Relaxed point defects in In7Te10 (R32)

Each is one defect in a periodic cell, named by the atoms that it adds and removes. Nearby atoms may have rearranged, and its site needn't be the most stable one. Unless it was free, the lattice is the bulk crystal's, which may come from another functional.

One interstitial I atom (IIn28Te40, charge -1), loosely relaxed in r2SCAN+rVV10:
69
Lattice="-7.4991 -12.9888 0 -14.9981 0 0 0 -8.6592 -12.6777" pbc="T T T"
Te -14.964 -17.33 -12.65
Te -10.4 -16.417 -12.583
In -17.328 -15.919 -11.577
Te -11.978 -19.97 -11.434
In -14.81 -19.864 -11.449
Te -18.715 -18.464 -11.442
In -12.853 -15.91 -11.449
Te -14.206 -13.398 -11.403
In -15.031 -8.824 -11.292
In -6.356 -17.428 -11.21
In -11.795 -11.868 -11.105
In -4.413 -9.842 -11.093
I -4.445 -13.735 -10.741
Te -8.327 -19.275 -10.353
Te -12.41 -9.243 -10.264
Te -16.853 -10.716 -10.244
Te -9.881 -12.998 -9.487
Te -6.479 -10.774 -9.532
Te -6.806 -15.876 -8.948
Te -12.381 -16.736 -8.755
Te -16.768 -15.369 -8.805
Te -8.318 -6.825 -8.794
In -19.259 -16.306 -7.857
In -11.811 -14.108 -7.872
In -6.359 -8.621 -7.862
In -14.987 -17.311 -7.748
In -14.813 -5.738 -7.734
Te -14.215 -12.579 -7.594
In -12.915 -10.039 -7.559
Te -3.795 -7.389 -7.611
In -17.269 -9.81 -7.547
Te -11.961 -6.17 -7.531
Te -18.135 -12.232 -6.542
Te -15.011 -8.546 -6.445
Te -7.495 -13.017 -6.338
Te -10.487 -9.547 -6.347
Te -1.545 -4.62 -5.897
Te -19.499 -15.686 -5.07
In -7.36 -15.566 -5.1
Te -11.299 -14.288 -5.059
In -9.778 -11.885 -5.091
In -5.361 -11.547 -5.094
Te -6.76 -9.077 -5.078
In -7.574 -4.335 -4.981
In -13.819 -12.961 -4.794
In -4.334 -7.507 -4.797
In -11.904 -5.551 -4.757
Te -15.829 -14.766 -3.944
Te -9.317 -6.312 -3.903
Te -5.022 -4.904 -3.944
Te -17.455 -9.08 -3.521
Te -13.784 -10.758 -3.158
Te -13.739 -6.637 -3.049
Te -19.936 -12.381 -2.408
Te -9.283 -11.002 -2.416
Te -0.771 -2.492 -2.418
In -19.281 -9.732 -1.575
In -11.838 -11.858 -1.547
In -13.812 -4.344 -1.531
In -7.502 -12.968 -1.374
Te -6.624 -8.104 -1.262
In -9.797 -5.443 -1.257
In -7.345 -1.729 -1.28
Te -17.404 -5.799 -1.234
Te -11.279 -3.018 -1.225
Te -4.494 -1.725 -1.23
In -5.176 -5.574 -1.068
Te -7.524 -4.273 -0.059
Te -16.523 -12.935 -0.045

One interstitial I atom (IIn28Te40, charge +1), loosely relaxed in r2SCAN+rVV10:
69
Lattice="-7.4991 -12.9888 0 -14.9981 0 0 0 -8.6592 -12.6777" pbc="T T T"
Te -7.465 -13.053 -12.65
Te -10.467 -16.428 -12.574
In -14.722 -19.667 -11.647
Te -11.914 -19.952 -11.474
Te -18.737 -18.661 -11.465
In -17.333 -16.187 -11.458
I -9.021 -9.703 -11.535
In -12.85 -15.767 -11.386
Te -14.258 -13.313 -11.384
In -14.971 -8.688 -11.214
In -6.287 -17.359 -11.145
In -11.819 -11.803 -11.105
In -4.362 -9.833 -11.125
Te -8.271 -19.144 -10.224
Te -16.797 -10.622 -10.224
Te -12.433 -9.23 -10.048
Te -6.277 -15.143 -9.529
Te -9.975 -12.913 -9.378
Te -6.019 -11.088 -9.345
Te -8.291 -6.954 -9.023
Te -12.474 -16.799 -8.765
Te -16.819 -15.431 -8.77
In -6.314 -8.729 -7.976
In -19.371 -16.259 -7.898
In -11.848 -14.199 -7.858
In -15.081 -17.454 -7.786
Te -14.313 -12.715 -7.563
In -17.392 -9.803 -7.574
Te -3.828 -7.357 -7.621
In -14.791 -6.152 -7.554
In -13.08 -10.169 -7.489
Te -11.951 -6.117 -7.538
Te -8.996 -17.334 -6.377
Te -7.503 -13.007 -6.41
Te -15.135 -8.661 -6.275
Te -17.961 -12.118 -6.215
Te -11.159 -9.65 -5.556
Te -6.827 -9.067 -5.173
Te -19.488 -15.62 -5.116
In -7.318 -15.568 -5.125
In -9.749 -11.994 -5.078
In -5.418 -11.545 -5.121
Te -11.282 -14.399 -5.047
In -7.569 -4.522 -5.001
In -13.853 -13.215 -4.815
In -4.396 -7.564 -4.834
In -11.904 -5.469 -4.756
Te -15.845 -14.968 -3.904
Te -4.974 -4.958 -3.941
Te -9.381 -6.372 -3.848
Te -13.635 -10.801 -3.241
Te -17.466 -8.623 -3.191
Te -13.861 -6.586 -3.194
Te -19.85 -12.441 -2.467
Te -9.119 -11.127 -2.422
Te -0.785 -2.551 -2.449
In -19.331 -9.809 -1.575
Te -15.648 -11.952 -1.507
In -11.625 -11.954 -1.537
In -13.852 -4.407 -1.526
In -7.357 -13.109 -1.312
Te -6.739 -8.31 -1.266
In -5.385 -5.816 -1.259
In -9.791 -5.446 -1.189
Te -11.347 -3.073 -1.25
In -7.393 -1.807 -1.188
Te -4.521 -1.759 -1.24
Te -14.953 -8.426 -0.043
Te -3 -5.19 -0.045

One interstitial I atom (IIn28Te40, atomic moments summing to 0.6 μB), relaxed in r2SCAN+rVV10:
69
Lattice="-7.4991 -12.9888 0 -14.9981 0 0 0 -8.6592 -12.6777" pbc="T T T"
Te -14.905 -17.366 -12.639
Te -10.407 -16.444 -12.601
In -17.28 -16.064 -11.608
Te -18.744 -18.53 -11.461
Te -11.975 -20.001 -11.416
In -14.805 -19.91 -11.43
In -12.822 -15.908 -11.407
Te -14.23 -13.428 -11.408
In -15.026 -8.776 -11.254
In -6.356 -17.399 -11.198
I -4.232 -13.69 -11.052
In -11.837 -11.858 -11.099
In -4.377 -9.866 -11.088
Te -8.341 -19.219 -10.33
Te -16.82 -10.687 -10.175
Te -12.412 -9.232 -10.24
Te -9.913 -12.989 -9.492
Te -6.356 -10.883 -9.466
Te -6.739 -15.744 -9.007
Te -16.776 -15.338 -8.864
Te -8.329 -6.833 -8.787
Te -12.396 -16.731 -8.717
In -19.247 -16.272 -7.877
In -11.83 -14.092 -7.859
In -6.364 -8.649 -7.892
In -15.024 -17.285 -7.766
In -14.792 -5.742 -7.728
Te -14.228 -12.551 -7.579
Te -3.816 -7.358 -7.615
Te -11.95 -6.129 -7.557
In -12.914 -10.018 -7.53
In -17.239 -9.728 -7.527
Te -14.984 -8.479 -6.412
Te -7.524 -13.028 -6.349
Te -10.473 -9.52 -6.35
Te -17.92 -12.032 -6.165
Te -1.549 -4.578 -5.95
Te -19.501 -15.667 -5.089
In -7.36 -15.57 -5.086
Te -11.299 -14.273 -5.054
In -9.805 -11.861 -5.083
In -5.424 -11.564 -5.131
Te -6.789 -9.07 -5.09
In -7.626 -4.291 -5.007
In -13.825 -12.95 -4.781
In -4.436 -7.457 -4.847
In -11.9 -5.531 -4.777
Te -5.033 -4.842 -4.006
Te -15.83 -14.75 -3.907
Te -9.318 -6.297 -3.914
Te -17.479 -8.802 -3.342
Te -13.775 -10.742 -3.154
Te -13.718 -6.651 -3.063
Te -19.964 -12.442 -2.444
Te -9.29 -11.039 -2.402
Te -0.796 -2.554 -2.398
In -19.374 -9.836 -1.567
In -11.853 -11.869 -1.536
In -13.802 -4.374 -1.53
Te -17.442 -6.082 -1.43
In -7.531 -13.019 -1.344
Te -6.682 -8.177 -1.279
In -9.809 -5.458 -1.255
In -5.255 -5.663 -1.214
Te -11.288 -3.034 -1.218
In -7.338 -1.774 -1.245
Te -4.492 -1.739 -1.225
Te -7.513 -4.33 -0.051
Te -9.021 0.001 0.001
